Relaxed point defects in ZrCu4Al8 (I4/mmm)

Each is one defect in a periodic cell, named by the atoms that it adds and removes. Nearby atoms may have rearranged, and its site needn't be the most stable one. Unless it was free, the lattice is the bulk crystal's, which may come from another functional.

One interstitial H atom (Al8Cu4HZr), relaxed in r2SCAN with the lattice free:
14
Lattice="0 0 5.0804 4.3352 -4.3352 -7.6205 4.3352 4.3352 7.6205" pbc="T T T"
Al 4.394 -2.469 -0.02
Al 3.05 -0.072 -0.008
Al 5.737 -0.072 -0.008
Al 4.394 -1.415 2.532
Al 1.996 -0.072 2.52
Al 6.791 -0.072 2.52
Al 4.394 1.272 2.532
Cu 2.22 2.09 3.785
Cu 6.567 2.09 3.785
Al 4.394 2.326 5.061
Cu 2.232 2.102 6.325
Cu 6.555 2.102 6.325
Zr 4.394 4.264 7.594
H 4.394 4.264 9.548
